Relaxed structures: La2MoN2O2

Hydrostatic pressure was applied to La2MoN2O2. The atoms and the lattice relaxed at each pressure.

La2MoN2O2 (P-6m2), at 1.5 GPa, spin-polarized, relaxed in PBEsol (VASP):
{"group": "P-6m2", "cell": {"a": 3.471, "c": 9.848}, "sites": [["La", "2h", "1/3", "2/3", 0.1646], ["Mo", "1b", 0, 0, 0.5], ["N", "1a", 0, 0, 0], ["N", "1f", "2/3", "1/3", 0.5], ["O", "2g", 0, 0, 0.2903]]}

La2MoN2O2 (P-6m2), at 3 GPa, spin-polarized, relaxed in PBEsol (VASP):
{"group": "P-6m2", "cell": {"a": 3.46, "c": 9.822}, "sites": [["La", "2h", "1/3", "2/3", 0.1645], ["Mo", "1b", 0, 0, 0.5], ["N", "1a", 0, 0, 0], ["N", "1f", "2/3", "1/3", 0.5], ["O", "2g", 0, 0, 0.2903]]}

La2MoN2O2 (P-6m2), at 6 GPa, spin-polarized, relaxed in PBEsol (VASP):
{"group": "P-6m2", "cell": {"a": 3.44, "c": 9.772}, "sites": [["La", "2h", "1/3", "2/3", 0.1642], ["Mo", "1b", 0, 0, 0.5], ["N", "1a", 0, 0, 0], ["N", "1f", "2/3", "1/3", 0.5], ["O", "2g", 0, 0, 0.2903]]}
